Relaxed point defects in Ba3W2O9 (R-3c)

Each is one defect in a periodic cell, named by the atoms that it adds and removes. Nearby atoms may have rearranged, and its site needn't be the most stable one. Unless it was free, the lattice is the bulk crystal's, which may come from another functional.

La in place of one Ba atom (Ba11LaO36W8, charge +1), loosely relaxed in r2SCAN:
56
Lattice="-5.0792 -8.7975 0 -10.1584 0 0 0 -5.865 -9.3336" pbc="T T T"
W -5.12 -8.771 -8.984
O -8.717 -11.817 -8.161
Ba -13.522 -11.687 -8.194
O -10.899 -10.499 -8.169
O -5.978 -10.169 -8.205
Ba -8.528 -8.898 -8.229
O -3.477 -8.814 -8.215
O -5.905 -7.332 -8.163
Ba -3.418 -5.847 -8.179
O -5.823 -13.229 -8.133
O -10.961 -13.087 -8.082
O -10.962 -7.293 -8.134
O -8.443 -5.944 -8.093
W -10.146 -5.875 -7.374
W -10.183 -11.813 -6.666
La -7.029 -5.983 -6.083
O -11.814 -11.757 -5.873
O -9.33 -10.371 -5.943
O -9.319 -7.16 -5.917
O -1.339 -5.815 -5.889
O -9.202 -4.652 -5.931
O -4.261 -4.397 -5.866
Ba -6.767 -11.707 -5.825
O -4.373 -10.163 -5.782
Ba -11.808 -8.808 -5.828
O -6.725 -8.456 -5.726
O -4.172 -7.326 -5.749
W -5.059 -8.696 -4.966
W -10.063 -5.861 -4.422
O -8.369 -5.929 -3.75
O -10.81 -4.408 -3.658
O -5.879 -9.991 -3.554
O -10.901 -7.25 -3.639
O -13.744 -8.805 -3.54
Ba -8.426 -8.809 -3.466
O -5.734 -7.444 -3.46
Ba -3.399 -5.872 -3.476
Ba -8.435 -2.873 -3.541
O -10.937 -10.298 -3.389
O -5.887 -4.323 -3.371
O -3.413 -2.947 -3.358
W -5.061 -2.922 -2.587
W -5.086 -8.798 -2.047
O -9.363 -1.458 -1.314
Ba -11.85 -8.823 -1.17
O -6.709 -8.787 -1.241
O -4.225 -7.426 -1.231
Ba -6.735 -5.838 -1.194
O -9.398 -7.344 -1.061
O -11.798 -5.876 -1.068
O -9.311 -4.526 -1.121
O -4.374 -4.216 -1.103
O -6.561 -2.888 -1.123
Ba -1.737 -2.927 -1.135
O -4.334 -1.652 -1.106
W -10.157 -5.886 -0.29

La in place of one Ba atom (Ba11LaO36W8, charge -1), loosely relaxed in r2SCAN:
56
Lattice="-5.0792 -8.7975 0 -10.1584 0 0 0 -5.865 -9.3336" pbc="T T T"
W -5.084 -8.779 -8.954
Ba -13.489 -11.728 -8.178
O -8.675 -11.707 -8.151
O -10.929 -10.5 -8.166
O -5.873 -10.21 -8.164
Ba -8.483 -8.882 -8.153
O -3.446 -8.736 -8.171
O -5.95 -7.369 -8.198
O -5.92 -13.28 -8.088
O -10.846 -13.056 -8.125
O -10.873 -7.319 -8.09
O -8.446 -5.821 -8.113
Ba -3.387 -5.841 -8.146
W -10.088 -5.856 -7.348
W -10.175 -11.806 -6.669
O -11.804 -11.849 -5.88
O -9.425 -10.317 -5.927
O -9.252 -7.105 -5.897
O -9.449 -4.556 -5.901
O -4.156 -4.324 -5.869
Ba -6.733 -11.652 -5.798
Ba -11.854 -8.801 -5.794
La -6.785 -6.286 -5.768
O -1.404 -5.981 -5.833
O -6.786 -8.623 -5.727
O -4.524 -7.172 -5.695
O -4.225 -10.198 -5.62
W -5.059 -8.791 -4.764
W -10.134 -5.875 -4.417
O -8.422 -5.825 -3.752
O -6.057 -10.138 -3.57
O -13.555 -8.532 -3.588
O -10.829 -7.313 -3.584
O -10.926 -4.476 -3.593
O -5.992 -7.359 -3.505
Ba -3.407 -5.849 -3.495
Ba -8.413 -3.007 -3.537
O -11.008 -10.35 -3.359
Ba -8.438 -8.823 -3.401
O -5.864 -4.368 -3.356
O -3.452 -2.932 -3.338
W -5.084 -2.943 -2.549
W -5.068 -8.782 -2.226
O -9.269 -1.433 -1.493
O -6.695 -8.82 -1.267
O -4.306 -7.328 -1.302
Ba -11.911 -8.798 -1.19
Ba -1.677 -2.834 -1.161
O -9.309 -7.282 -1.054
O -11.769 -5.903 -1.07
Ba -6.686 -5.94 -1.122
O -9.331 -4.453 -1.103
O -4.31 -4.186 -1.072
O -6.548 -2.966 -1.092
O -4.365 -1.627 -1.094
W -10.133 -5.854 -0.29

La in place of one Ba atom (Ba11LaO36W8, atomic moments summing to 0.9 μB), loosely relaxed in r2SCAN:
56
Lattice="-5.0792 -8.7975 0 -10.1584 0 0 0 -5.865 -9.3336" pbc="T T T"
W -5.088 -8.778 -8.966
Ba -13.493 -11.714 -8.158
O -8.676 -11.709 -8.152
O -10.94 -10.521 -8.15
O -5.878 -10.216 -8.185
Ba -8.494 -8.892 -8.181
O -3.452 -8.721 -8.182
O -5.968 -7.383 -8.185
Ba -3.399 -5.842 -8.15
O -5.901 -13.289 -8.113
O -10.831 -13.087 -8.114
O -10.852 -7.33 -8.089
O -8.416 -5.823 -8.038
W -10.105 -5.862 -7.335
W -10.166 -11.811 -6.662
O -11.796 -11.901 -5.871
O -9.436 -10.313 -5.92
O -9.23 -7.103 -5.873
La -6.897 -6.195 -5.873
O -9.438 -4.55 -5.882
O -4.109 -4.306 -5.869
Ba -6.736 -11.668 -5.822
Ba -11.822 -8.808 -5.795
O -1.379 -5.977 -5.845
O -4.245 -10.114 -5.745
O -6.792 -8.612 -5.727
O -4.563 -7.136 -5.705
W -5.08 -8.746 -4.868
W -10.113 -5.858 -4.396
O -8.402 -5.804 -3.743
O -5.898 -10.12 -3.568
O -13.648 -8.616 -3.577
O -10.825 -7.31 -3.593
O -10.938 -4.474 -3.584
O -5.959 -7.433 -3.459
Ba -3.415 -5.854 -3.504
Ba -8.446 -2.926 -3.541
O -11.016 -10.348 -3.374
Ba -8.436 -8.83 -3.426
O -5.834 -4.375 -3.367
O -3.438 -2.895 -3.335
W -5.083 -2.938 -2.566
W -5.084 -8.777 -2.142
O -9.271 -1.404 -1.397
O -4.301 -7.367 -1.267
O -6.682 -8.876 -1.243
Ba -11.878 -8.818 -1.158
O -9.298 -7.288 -1.06
O -11.777 -5.931 -1.054
Ba -6.718 -5.871 -1.148
O -9.352 -4.465 -1.097
O -4.303 -4.182 -1.084
O -6.554 -2.977 -1.111
Ba -1.698 -2.897 -1.141
O -4.39 -1.619 -1.096
W -10.136 -5.878 -0.28

La in place of one Ba atom (Ba11LaO36W8, charge +1), relaxed in HSE06:
56
Lattice="-5.0792 -8.7975 0 -10.1584 0 0 0 -5.865 -9.3336" pbc="T T T"
W -5.119 -8.771 -8.99
O -8.726 -11.82 -8.158
Ba -13.513 -11.684 -8.199
O -10.895 -10.509 -8.164
O -5.975 -10.166 -8.22
Ba -8.53 -8.906 -8.227
O -3.48 -8.815 -8.23
O -5.901 -7.337 -8.177
Ba -3.426 -5.842 -8.184
O -5.817 -13.234 -8.117
O -10.957 -13.078 -8.086
O -10.954 -7.287 -8.119
O -8.44 -5.94 -8.075
W -10.139 -5.875 -7.367
W -10.184 -11.816 -6.669
La -7.051 -5.984 -6.077
O -9.334 -10.379 -5.95
O -11.813 -11.769 -5.886
O -9.322 -7.153 -5.913
O -1.326 -5.816 -5.885
O -9.205 -4.657 -5.927
O -4.272 -4.401 -5.878
Ba -6.762 -11.713 -5.828
O -4.377 -10.157 -5.772
Ba -11.804 -8.806 -5.828
O -6.722 -8.451 -5.715
O -4.172 -7.328 -5.738
W -5.06 -8.693 -4.965
W -10.06 -5.861 -4.424
O -8.369 -5.927 -3.759
O -10.806 -4.413 -3.666
O -5.875 -9.981 -3.556
O -10.898 -7.246 -3.649
O -13.755 -8.803 -3.54
Ba -8.416 -8.81 -3.466
O -5.73 -7.449 -3.461
Ba -3.409 -5.879 -3.474
Ba -8.44 -2.862 -3.541
O -10.938 -10.301 -3.378
O -5.888 -4.319 -3.366
O -3.419 -2.949 -3.349
W -5.063 -2.924 -2.586
W -5.086 -8.796 -2.051
O -6.705 -8.784 -1.253
O -9.366 -1.452 -1.327
Ba -11.843 -8.83 -1.167
O -4.225 -7.429 -1.242
Ba -6.729 -5.828 -1.195
O -9.4 -7.339 -1.051
O -11.794 -5.874 -1.058
O -9.313 -4.53 -1.105
O -4.379 -4.208 -1.109
O -6.552 -2.889 -1.126
Ba -1.746 -2.927 -1.138
O -4.339 -1.66 -1.11
W -10.159 -5.887 -0.285

La in place of one Ba atom (Ba11LaO36W8, atomic moments summing to 0.9 μB), loosely relaxed in HSE06:
56
Lattice="-5.0792 -8.7975 0 -10.1584 0 0 0 -5.865 -9.3336" pbc="T T T"
W -5.107 -8.769 -8.99
O -8.72 -11.826 -8.159
Ba -13.531 -11.735 -8.214
O -10.88 -10.493 -8.187
O -5.978 -10.152 -8.223
Ba -8.548 -8.852 -8.219
O -3.466 -8.832 -8.233
O -5.867 -7.327 -8.18
O -10.963 -13.048 -8.125
O -8.42 -5.936 -8.071
Ba -3.361 -5.843 -8.141
O -5.778 -13.188 -8.047
O -10.94 -7.31 -8.038
W -10.137 -5.866 -7.253
W -10.195 -11.805 -6.689
La -7.08 -5.987 -6.075
O -9.325 -10.391 -5.953
O -11.824 -11.717 -5.915
O -9.241 -7.21 -5.9
O -1.507 -5.781 -5.874
O -9.121 -4.607 -5.909
O -4.352 -4.425 -5.89
Ba -6.77 -11.716 -5.844
Ba -11.821 -8.81 -5.836
O -4.381 -10.187 -5.75
O -6.717 -8.506 -5.717
O -4.175 -7.364 -5.739
W -5.067 -8.717 -4.953
W -10.082 -5.858 -4.511
O -10.914 -7.262 -3.707
O -8.401 -5.923 -3.735
O -10.806 -4.393 -3.703
O -5.881 -9.984 -3.523
O -13.758 -8.821 -3.522
Ba -8.437 -8.756 -3.471
O -5.728 -7.458 -3.461
Ba -3.361 -5.882 -3.535
Ba -8.457 -2.914 -3.54
O -10.928 -10.301 -3.378
O -5.896 -4.317 -3.367
O -3.417 -2.963 -3.36
W -5.057 -2.927 -2.594
W -5.076 -8.794 -2.033
O -4.21 -7.416 -1.252
O -9.368 -1.455 -1.308
O -6.697 -8.764 -1.235
Ba -6.723 -5.834 -1.188
Ba -11.844 -8.833 -1.149
O -9.386 -7.338 -1.055
O -11.778 -5.857 -1.087
O -9.291 -4.519 -1.099
O -4.382 -4.21 -1.112
O -6.543 -2.876 -1.126
Ba -1.736 -2.923 -1.143
O -4.319 -1.668 -1.117
W -10.15 -5.885 -0.301

La in place of one Ba atom (Ba11LaO36W8, charge -1), relaxed in HSE06:
56
Lattice="-5.0792 -8.7975 0 -10.1584 0 0 0 -5.865 -9.3336" pbc="T T T"
W -5.086 -8.779 -8.956
Ba -13.476 -11.733 -8.181
O -8.683 -11.704 -8.151
O -10.927 -10.506 -8.162
O -5.869 -10.209 -8.173
O -3.453 -8.732 -8.18
O -5.952 -7.375 -8.203
Ba -3.393 -5.83 -8.152
O -5.912 -13.286 -8.08
O -10.838 -13.048 -8.128
Ba -8.486 -8.893 -8.147
O -10.865 -7.319 -8.079
O -8.442 -5.826 -8.096
W -10.084 -5.86 -7.344
W -10.175 -11.801 -6.674
O -11.797 -11.853 -5.89
O -9.431 -10.316 -5.935
O -9.25 -7.099 -5.896
O -9.45 -4.563 -5.902
O -4.154 -4.313 -5.882
Ba -6.724 -11.647 -5.796
Ba -11.865 -8.792 -5.785
La -6.794 -6.314 -5.766
O -1.387 -5.985 -5.839
O -6.783 -8.615 -5.71
O -4.546 -7.171 -5.684
O -4.231 -10.188 -5.607
W -5.061 -8.788 -4.754
W -10.123 -5.873 -4.423
O -8.416 -5.823 -3.767
O -6.062 -10.127 -3.57
O -13.567 -8.523 -3.586
O -10.819 -7.309 -3.598
O -10.917 -4.478 -3.607
O -5.993 -7.369 -3.506
Ba -3.422 -5.855 -3.501
Ba -8.408 -3.008 -3.545
Ba -8.433 -8.824 -3.399
O -11.011 -10.355 -3.343
O -5.86 -4.367 -3.341
O -3.458 -2.929 -3.323
W -5.087 -2.944 -2.543
W -5.068 -8.784 -2.242
O -9.27 -1.429 -1.514
O -6.686 -8.821 -1.283
O -4.315 -7.336 -1.318
Ba -11.916 -8.805 -1.188
Ba -1.684 -2.819 -1.165
O -11.765 -5.903 -1.058
Ba -6.671 -5.947 -1.129
O -9.333 -4.456 -1.088
O -4.315 -4.177 -1.069
O -6.541 -2.971 -1.088
O -4.376 -1.635 -1.091
O -9.312 -7.275 -1.045
W -10.133 -5.855 -0.284

Sc in place of one Ba atom (Ba11O36ScW8, charge +1), loosely relaxed in r2SCAN:
56
Lattice="-5.0792 -8.7975 0 -10.1584 0 0 0 -5.865 -9.3336" pbc="T T T"
W -4.99 -8.818 -9.089
Ba -3.069 -5.88 -8.355
O -3.382 -8.731 -8.262
O -5.766 -7.246 -8.334
Ba -13.495 -11.741 -8.184
O -5.882 -10.128 -8.235
Ba -8.431 -8.837 -8.162
O -5.615 -13.294 -8.052
O -11.032 -13.163 -8.125
O -10.856 -10.552 -8.095
O -8.731 -11.904 -8.047
O -10.708 -7.29 -8.039
O -8.204 -5.968 -7.582
W -10.018 -5.893 -7.102
Sc -6.165 -5.941 -6.881
W -10.251 -11.744 -6.621
O -11.894 -11.579 -5.906
O -4.61 -7.229 -5.893
O -1.506 -5.848 -5.903
O -4.675 -4.593 -5.95
Ba -6.727 -11.776 -5.825
O -9.31 -10.467 -5.802
O -4.349 -10.101 -5.821
O -6.855 -8.82 -5.807
Ba -11.883 -8.718 -5.776
O -9.541 -7.191 -5.591
O -9.472 -4.579 -5.632
W -5.23 -8.734 -5.023
W -10.209 -5.86 -4.215
Ba -3.553 -5.84 -3.659
Ba -8.444 -2.927 -3.655
O -5.859 -10.063 -3.565
O -13.814 -8.711 -3.641
O -10.981 -10.251 -3.486
Ba -8.405 -8.725 -3.527
O -5.875 -7.526 -3.489
O -11.183 -7.226 -3.506
O -11.114 -4.424 -3.543
O -3.47 -2.973 -3.468
O -8.681 -5.875 -3.304
O -5.928 -4.283 -3.315
W -5.081 -2.829 -2.656
W -5.026 -8.792 -2.091
O -9.245 -1.42 -1.376
Ba -11.81 -8.757 -1.302
O -6.641 -8.827 -1.252
O -4.205 -7.389 -1.29
Ba -6.711 -5.816 -1.267
Ba -1.662 -2.986 -1.333
O -4.253 -1.642 -1.24
O -4.303 -4.192 -1.114
O -6.497 -2.838 -1.143
O -9.323 -7.349 -1.014
O -11.72 -5.853 -0.993
O -9.252 -4.499 -0.995
W -10.083 -5.901 -0.24

Sc in place of one Ba atom (Ba11O36ScW8, charge -1), loosely relaxed in r2SCAN:
56
Lattice="-5.0792 -8.7975 0 -10.1584 0 0 0 -5.865 -9.3336" pbc="T T T"
W -5.023 -8.824 -9.157
O -3.383 -8.737 -8.387
O -5.902 -7.455 -8.396
O -10.728 -13.119 -8.304
Ba -13.559 -11.849 -8.254
O -5.791 -10.252 -8.344
O -8.681 -11.647 -8.191
O -11.069 -10.624 -8.177
Ba -8.378 -8.761 -8.062
Ba -3.315 -5.86 -8.126
O -8.45 -5.713 -8.061
O -5.856 -13.295 -7.965
O -10.712 -7.46 -7.715
W -10.041 -5.885 -7.089
W -10.168 -11.863 -6.777
O -11.815 -12.183 -5.993
O -9.573 -10.35 -5.963
O -4.118 -4.35 -5.977
Ba -6.724 -11.773 -5.872
Ba -11.963 -8.937 -5.858
O -6.743 -9.01 -5.783
O -4.309 -7.405 -5.836
O -1.607 -5.795 -5.781
O -8.686 -6.902 -5.703
O -9.238 -4.406 -5.75
O -4.245 -10.184 -5.636
Sc -7.432 -5.325 -5.236
W -5.159 -8.735 -4.976
W -10.173 -5.871 -4.505
O -10.762 -7.451 -3.824
O -5.933 -7.524 -3.567
Ba -3.409 -5.88 -3.641
O -11.024 -4.428 -3.64
O -5.912 -4.438 -3.608
O -11.167 -10.407 -3.529
Ba -8.428 -8.793 -3.527
O -13.821 -8.696 -3.466
O -8.446 -5.543 -3.519
O -3.538 -2.877 -3.537
O -5.825 -10.068 -3.41
Ba -8.671 -2.837 -3.317
W -5.182 -2.97 -2.77
W -5.101 -8.763 -2
O -4.382 -7.252 -1.304
O -4.316 -4.199 -1.315
O -6.578 -3.044 -1.283
Ba -1.773 -2.992 -1.338
O -4.432 -1.649 -1.327
O -6.741 -8.811 -1.213
O -9.259 -7.183 -1.186
O -11.787 -5.945 -1.185
Ba -6.799 -5.832 -1.187
Ba -11.829 -8.82 -1.121
O -9.298 -1.292 -1.149
O -9.444 -4.325 -1.009
W -10.174 -5.856 -0.354

Sc in place of one Ba atom (Ba11O36ScW8, atomic moments summing to 0.9 μB), loosely relaxed in r2SCAN:
56
Lattice="-5.0792 -8.7975 0 -10.1584 0 0 0 -5.865 -9.3336" pbc="T T T"
W -5.043 -8.824 -9.168
O -5.8 -10.26 -8.351
O -3.401 -8.741 -8.393
O -5.928 -7.459 -8.41
O -10.725 -13.122 -8.304
Ba -13.535 -11.781 -8.279
O -8.678 -11.648 -8.181
O -11.062 -10.622 -8.155
Ba -3.358 -5.876 -8.166
Ba -8.386 -8.817 -8.083
O -8.443 -5.707 -8.083
O -5.852 -13.317 -7.987
O -10.7 -7.408 -7.801
W -10.005 -5.862 -7.166
W -10.164 -11.89 -6.77
O -11.817 -12.259 -6
O -4.069 -4.357 -5.987
Ba -6.723 -11.76 -5.866
O -9.589 -10.374 -5.949
Ba -11.939 -8.899 -5.859
O -6.738 -9.007 -5.791
O -4.29 -7.404 -5.839
O -1.481 -5.882 -5.765
O -8.813 -6.892 -5.693
O -9.285 -4.445 -5.749
O -4.223 -10.178 -5.64
Sc -7.434 -5.329 -5.231
W -5.147 -8.735 -4.986
W -10.182 -5.857 -4.397
O -10.764 -7.41 -3.685
O -5.933 -7.517 -3.578
Ba -3.454 -5.887 -3.615
O -11.028 -4.442 -3.583
O -5.927 -4.437 -3.622
O -11.157 -10.406 -3.54
Ba -8.423 -8.824 -3.518
O -13.82 -8.685 -3.469
O -8.458 -5.527 -3.51
O -3.533 -2.893 -3.54
O -5.82 -10.066 -3.42
Ba -8.644 -2.797 -3.302
W -5.179 -2.976 -2.777
W -5.103 -8.756 -2.007
O -4.393 -7.247 -1.293
O -4.324 -4.205 -1.324
O -6.582 -3.046 -1.295
Ba -1.78 -2.97 -1.32
O -4.433 -1.65 -1.333
Ba -11.811 -8.81 -1.162
O -6.743 -8.81 -1.219
O -9.254 -7.168 -1.181
O -11.789 -5.931 -1.167
Ba -6.801 -5.833 -1.188
O -9.292 -1.275 -1.151
O -9.446 -4.318 -1.009
W -10.172 -5.846 -0.345

Sc in place of one Ba atom (Ba11O36ScW8, charge +1), relaxed in HSE06:
56
Lattice="-5.0792 -8.7975 0 -10.1584 0 0 0 -5.865 -9.3336" pbc="T T T"
W -4.99 -8.813 -9.089
Ba -3.065 -5.874 -8.358
O -3.383 -8.733 -8.274
O -5.763 -7.245 -8.34
Ba -13.49 -11.739 -8.183
O -5.883 -10.121 -8.246
Ba -8.434 -8.845 -8.153
O -11.035 -13.16 -8.127
O -10.855 -10.564 -8.095
O -5.606 -13.297 -8.041
O -8.742 -11.911 -8.048
O -10.699 -7.289 -8.027
O -8.2 -5.968 -7.573
W -10.015 -5.894 -7.099
Sc -6.164 -5.939 -6.9
W -10.255 -11.751 -6.624
O -4.681 -4.596 -5.96
O -11.893 -11.585 -5.917
O -4.617 -7.23 -5.885
O -1.495 -5.848 -5.907
Ba -6.717 -11.783 -5.816
O -9.313 -10.482 -5.812
O -4.356 -10.092 -5.812
O -6.857 -8.812 -5.796
Ba -11.879 -8.71 -5.765
O -9.544 -7.184 -5.593
O -9.474 -4.586 -5.633
W -5.236 -8.73 -5.02
W -10.207 -5.859 -4.22
Ba -3.558 -5.848 -3.661
Ba -8.444 -2.919 -3.664
O -5.857 -10.052 -3.564
O -13.827 -8.709 -3.645
O -11.105 -4.424 -3.552
O -10.977 -10.257 -3.47
Ba -8.398 -8.721 -3.525
O -5.874 -7.532 -3.49
O -11.178 -7.221 -3.516
O -3.473 -2.974 -3.452
O -8.685 -5.874 -3.315
O -5.927 -4.28 -3.302
W -5.081 -2.832 -2.647
W -5.029 -8.793 -2.098
O -9.25 -1.417 -1.389
Ba -11.806 -8.761 -1.308
O -6.637 -8.825 -1.258
O -4.208 -7.394 -1.304
Ba -6.705 -5.807 -1.275
Ba -1.672 -2.987 -1.341
O -4.258 -1.648 -1.235
O -4.311 -4.185 -1.113
O -6.489 -2.834 -1.138
O -9.326 -7.348 -1.003
O -11.718 -5.85 -0.981
O -9.254 -4.504 -0.98
W -10.084 -5.903 -0.236

Sc in place of one Ba atom (Ba11O36ScW8, atomic moments summing to 0.9 μB), loosely relaxed in HSE06:
56
Lattice="-5.0792 -8.7975 0 -10.1584 0 0 0 -5.865 -9.3336" pbc="T T T"
W -5.044 -8.824 -9.17
O -5.799 -10.26 -8.365
O -3.403 -8.744 -8.408
O -5.924 -7.461 -8.42
O -10.722 -13.111 -8.301
Ba -13.528 -11.79 -8.276
O -8.691 -11.649 -8.179
O -11.059 -10.632 -8.151
Ba -3.367 -5.867 -8.165
Ba -8.387 -8.825 -8.077
O -8.446 -5.706 -8.073
O -5.85 -13.318 -7.974
O -10.694 -7.404 -7.792
W -10.001 -5.859 -7.17
W -10.164 -11.891 -6.765
O -11.813 -12.268 -6.008
O -9.598 -10.375 -5.958
O -4.069 -4.356 -5.998
Ba -6.725 -11.754 -5.863
Ba -11.941 -8.9 -5.856
O -6.732 -9.005 -5.782
O -4.292 -7.409 -5.829
O -1.464 -5.881 -5.768
O -9.294 -4.454 -5.75
O -8.825 -6.879 -5.694
O -4.22 -10.179 -5.631
Sc -7.455 -5.324 -5.223
W -5.143 -8.74 -4.987
W -10.177 -5.856 -4.39
O -10.761 -7.408 -3.696
O -5.925 -7.527 -3.583
Ba -3.458 -5.888 -3.616
O -11.025 -4.438 -3.597
O -5.923 -4.435 -3.61
O -11.155 -10.407 -3.525
Ba -8.414 -8.818 -3.522
O -13.828 -8.686 -3.469
O -8.454 -5.524 -3.516
O -3.536 -2.89 -3.529
O -5.813 -10.058 -3.421
Ba -8.65 -2.799 -3.305
W -5.179 -2.977 -2.779
W -5.105 -8.756 -2.012
O -4.396 -7.25 -1.308
O -4.332 -4.196 -1.325
O -6.571 -3.045 -1.295
Ba -1.784 -2.976 -1.326
O -4.436 -1.661 -1.333
Ba -11.803 -8.813 -1.16
O -6.741 -8.81 -1.232
O -9.256 -7.166 -1.167
O -11.786 -5.93 -1.153
Ba -6.802 -5.827 -1.197
O -9.296 -1.274 -1.167
O -9.446 -4.319 -0.993
W -10.172 -5.845 -0.343

Sc in place of one Ba atom (Ba11O36ScW8, charge -1), loosely relaxed in HSE06:
56
Lattice="-5.0792 -8.7975 0 -10.1584 0 0 0 -5.865 -9.3336" pbc="T T T"
W -5.021 -8.826 -9.17
O -5.788 -10.252 -8.363
O -3.385 -8.742 -8.406
O -5.898 -7.463 -8.41
O -10.725 -13.111 -8.305
Ba -13.557 -11.871 -8.258
O -8.691 -11.647 -8.19
O -11.073 -10.633 -8.175
Ba -3.313 -5.847 -8.116
O -8.467 -5.703 -8.052
O -5.848 -13.294 -7.952
Ba -8.379 -8.758 -8.048
O -10.702 -7.456 -7.687
W -10.044 -5.881 -7.076
W -10.171 -11.865 -6.78
O -11.81 -12.195 -6.003
O -9.584 -10.353 -5.973
O -4.119 -4.345 -5.989
Ba -6.72 -11.779 -5.87
Ba -11.967 -8.945 -5.853
O -6.732 -9.022 -5.774
O -4.302 -7.422 -5.825
O -1.595 -5.774 -5.778
O -8.696 -6.88 -5.697
O -9.244 -4.411 -5.748
O -4.235 -10.189 -5.622
Sc -7.455 -5.316 -5.229
W -5.151 -8.748 -4.972
W -10.17 -5.869 -4.51
O -10.748 -7.449 -3.842
Ba -3.406 -5.878 -3.651
O -11.012 -4.425 -3.652
O -5.926 -7.539 -3.571
O -5.907 -4.432 -3.6
O -11.17 -10.41 -3.516
Ba -8.423 -8.781 -3.53
O -13.827 -8.699 -3.465
O -8.452 -5.525 -3.523
O -3.542 -2.872 -3.53
O -5.82 -10.063 -3.41
Ba -8.682 -2.841 -3.311
W -5.182 -2.969 -2.771
W -5.103 -8.764 -2.007
Ba -1.786 -3.002 -1.356
O -4.388 -7.254 -1.321
O -4.321 -4.195 -1.326
O -6.569 -3.044 -1.284
O -4.435 -1.657 -1.329
O -6.737 -8.808 -1.224
O -9.259 -7.174 -1.172
O -11.782 -5.947 -1.174
Ba -6.799 -5.824 -1.197
O -9.304 -1.29 -1.162
Ba -11.827 -8.83 -1.106
O -9.448 -4.324 -0.991
W -10.175 -5.852 -0.347

Y in place of one Ba atom (Ba11O36W8Y, charge +1), relaxed in r2SCAN:
56
Lattice="-5.0792 -8.7975 0 -10.1584 0 0 0 -5.865 -9.3336" pbc="T T T"
W -5.02 -8.833 -9.069
O -3.4 -8.84 -8.26
O -5.703 -7.25 -8.309
Ba -3.165 -5.886 -8.335
Ba -13.496 -11.749 -8.157
O -5.972 -10.111 -8.22
Ba -8.493 -8.866 -8.175
O -5.671 -13.273 -8.086
O -11.052 -13.102 -8.07
O -8.73 -11.939 -8.069
O -10.829 -10.518 -8.099
O -10.827 -7.286 -8.079
O -8.307 -6.026 -7.78
W -10.068 -5.896 -7.186
W -10.231 -11.757 -6.621
Y -6.304 -6.083 -6.584
O -11.858 -11.516 -5.879
O -9.218 -10.472 -5.859
O -4.465 -10.141 -5.873
O -1.477 -5.789 -5.899
O -4.65 -4.564 -5.874
Ba -6.738 -11.816 -5.84
Ba -11.879 -8.703 -5.804
O -6.756 -8.303 -5.822
O -4.308 -7.283 -5.801
O -9.552 -7.208 -5.677
O -9.364 -4.619 -5.72
W -5.151 -8.725 -5
W -10.153 -5.861 -4.276
O -5.974 -9.962 -3.656
O -13.804 -8.802 -3.629
Ba -8.42 -8.731 -3.557
O -10.982 -4.391 -3.575
Ba -8.422 -2.935 -3.644
O -10.917 -10.234 -3.467
O -11.142 -7.197 -3.535
Ba -3.464 -5.84 -3.547
O -5.759 -7.441 -3.429
O -8.606 -5.924 -3.389
O -3.45 -3.021 -3.445
O -5.962 -4.265 -3.325
W -5.067 -2.847 -2.645
W -5.066 -8.761 -2.074
O -9.376 -1.491 -1.457
Ba -11.824 -8.803 -1.255
O -6.681 -8.787 -1.253
Ba -1.661 -2.983 -1.283
O -4.156 -7.472 -1.209
Ba -6.746 -5.803 -1.24
O -4.223 -1.69 -1.215
O -4.374 -4.24 -1.116
O -6.513 -2.807 -1.141
O -9.401 -7.385 -1.026
O -11.763 -5.838 -1
O -9.261 -4.549 -1.007
W -10.127 -5.927 -0.234

Y in place of one Ba atom (Ba11O36W8Y, charge -1), loosely relaxed in r2SCAN:
56
Lattice="-5.0792 -8.7975 0 -10.1584 0 0 0 -5.865 -9.3336" pbc="T T T"
W -5.038 -8.801 -9.135
O -3.399 -8.761 -8.359
O -5.904 -7.435 -8.351
O -10.77 -13.096 -8.289
Ba -13.577 -11.825 -8.264
O -5.82 -10.237 -8.345
O -11.006 -10.574 -8.202
O -8.667 -11.699 -8.14
Ba -8.41 -8.768 -8.053
Ba -3.286 -5.85 -8.123
O -5.807 -13.28 -7.989
O -8.339 -5.69 -7.855
O -10.765 -7.417 -7.746
W -10.064 -5.883 -7.045
W -10.147 -11.834 -6.771
O -11.844 -12.02 -6.035
O -9.51 -10.354 -5.936
O -4.279 -4.42 -5.934
Ba -6.698 -11.77 -5.85
Ba -11.94 -8.953 -5.844
O -6.731 -8.964 -5.772
O -4.295 -7.398 -5.822
O -1.622 -5.705 -5.788
O -8.836 -7.046 -5.696
O -9.259 -4.419 -5.721
O -4.253 -10.187 -5.639
Y -7.262 -5.465 -5.498
W -5.141 -8.734 -4.963
W -10.16 -5.873 -4.473
O -10.869 -7.41 -3.785
O -5.911 -7.505 -3.566
Ba -3.366 -5.887 -3.608
O -8.434 -5.645 -3.562
O -10.992 -4.427 -3.577
O -5.904 -4.407 -3.599
O -11.114 -10.377 -3.494
Ba -8.445 -8.77 -3.515
O -13.809 -8.714 -3.462
O -3.506 -2.875 -3.516
O -5.814 -10.063 -3.403
Ba -8.637 -2.897 -3.346
W -5.149 -2.969 -2.75
W -5.08 -8.781 -1.993
O -4.345 -7.274 -1.297
O -4.315 -4.199 -1.303
O -6.565 -3.016 -1.269
Ba -1.757 -2.982 -1.307
O -4.406 -1.644 -1.283
O -6.721 -8.804 -1.213
O -11.777 -5.93 -1.19
Ba -6.793 -5.836 -1.202
Ba -11.81 -8.825 -1.142
O -9.262 -7.214 -1.144
O -9.284 -1.305 -1.128
O -9.377 -4.37 -1.004
W -10.18 -5.863 -0.346
